Relaxed surfaces of SmBi3S6 (P21/m)

Miller indices refer to the conventional cell with roughly a = 11.1 Å, b = 4.0 Å, c = 11.0 Å, beta = 90.3°. A slab's termination, or an adsorbate's site, needn't be the most stable one. Unless it was free, the lattice is the bulk crystal's, which may come from another functional.

A (100) slab (6 Bi, 12 S and 2 Sm atoms), relaxed in r2SCAN+rVV10 with the first 6 atoms held:
20
Lattice="3.9518 0 0 0 10.9598 0 0 0 25.8467" pbc="T T F"
S 2.964 4.484 11.434
Bi 2.964 0.159 12.058
S 0.988 1.934 12.54
S 2.964 6.947 13.215
Sm 0.988 4.909 13.65
S 0.988 9.926 14.24
S 2.964 8.505 7.62
Bi 0.988 10.132 8.329
S 0.988 5.715 8.645
S 2.964 1.163 9.524
Bi 2.964 6.934 9.921
Bi 0.988 3.117 10.121
S 0.988 9.296 10.72
S 2.964 3.402 14.992
Bi 2.964 8.443 15.326
S 0.988 6.399 16.28
Bi 0.988 1.224 16.417
Sm 2.964 4.662 17.278
S 2.964 10.816 17.453
S 0.988 3.129 18.326

A (201) slab (18 Bi, 36 S and 6 Sm atoms), relaxed in r2SCAN+rVV10:
60
Lattice="3.9518 0 0 0 24.8445 0 0 0 29.8781" pbc="T T F"
S 2.964 21.407 7.704
S 2.964 15.037 8.484
S 2.964 7.197 8.849
Bi 0.988 8.941 8.817
Sm 0.988 13.192 8.786
S 0.988 0.879 8.852
S 2.964 11.267 8.96
Bi 0.988 22.893 9.118
S 2.964 3.799 9.151
Bi 2.964 19.554 9.47
Bi 0.988 5.098 10.41
Bi 2.964 1.496 10.552
S 0.988 17.368 10.663
S 0.988 20.685 10.83
S 2.964 23.393 11.003
Bi 2.964 15.651 11.124
S 0.988 9.395 11.331
S 0.988 13.358 11.42
Sm 2.964 11.359 11.989
S 0.988 3.17 12.217
S 2.964 6.168 12.527
Sm 0.988 22.902 13.212
S 2.964 0.045 13.671
Bi 0.988 18.687 13.666
S 2.964 20.932 13.828
Bi 0.988 7.654 13.909
S 2.964 16.848 13.861
S 0.988 10.706 14.055
Bi 2.964 4.081 14.181
S 2.964 13.522 14.394
S 0.988 5.484 15.484
Bi 0.988 14.925 15.697
S 2.964 8.3 15.823
S 0.988 2.158 16.017
Bi 2.964 11.352 15.969
S 0.988 22.918 16.05
Bi 2.964 0.319 16.213
S 0.988 18.962 16.207
Sm 2.964 20.949 16.666
S 0.988 12.838 17.351
S 2.964 15.836 17.661
Sm 0.988 7.647 17.889
S 2.964 5.649 18.458
S 2.964 9.611 18.547
Bi 0.988 3.355 18.754
S 0.988 20.458 18.875
S 2.964 23.166 19.048
S 2.964 1.638 19.215
Bi 0.988 17.51 19.326
Bi 2.964 13.908 19.469
Bi 0.988 24.296 20.408
S 0.988 15.207 20.727
Bi 2.964 20.958 20.76
S 0.988 7.739 20.918
S 0.988 11.81 21.029
S 2.964 18.128 21.026
Sm 2.964 5.815 21.092
Bi 2.964 10.065 21.062
S 0.988 3.969 21.394
S 0.988 22.444 22.174

A (10-1) slab (12 Bi, 24 S and 4 Sm atoms), relaxed in r2SCAN+rVV10:
40
Lattice="3.9518 0 0 0 15.3434 0 0 0 32.4547" pbc="T T F"
S 2.964 11.598 8.922
S 0.988 7.479 9.146
S 0.988 4.306 9.607
Bi 2.964 2.449 9.931
Bi 0.988 9.973 9.962
S 0.988 0.482 10.803
Sm 2.964 6.321 10.762
Bi 2.964 13.333 11.028
S 2.964 8.963 11.809
S 0.988 11.982 12.21
S 2.964 3.118 12.394
S 0.988 6.311 12.961
Bi 0.988 1.405 13.319
S 2.964 14.647 13.627
Sm 0.988 9.078 13.792
S 2.964 11.035 14.856
Bi 0.988 13.072 14.922
Bi 2.964 5.404 14.983
S 2.964 8.011 15.528
S 2.964 2.488 15.597
S 0.988 5.26 16.858
S 0.988 15.08 16.927
Bi 0.988 2.344 17.472
Bi 2.964 10.019 17.533
S 0.988 12.056 17.599
Sm 2.964 14.013 18.663
S 0.988 8.445 18.828
Bi 2.964 6.344 19.136
S 2.964 1.438 19.494
S 0.988 4.63 20.061
S 2.964 11.109 20.244
S 0.988 14.129 20.646
Bi 0.988 9.758 21.426
Sm 0.988 1.427 21.693
S 2.964 7.266 21.652
Bi 0.988 5.299 22.524
Bi 2.964 13.119 22.493
S 2.964 3.442 22.848
S 2.964 0.269 23.309
S 0.988 11.494 23.533
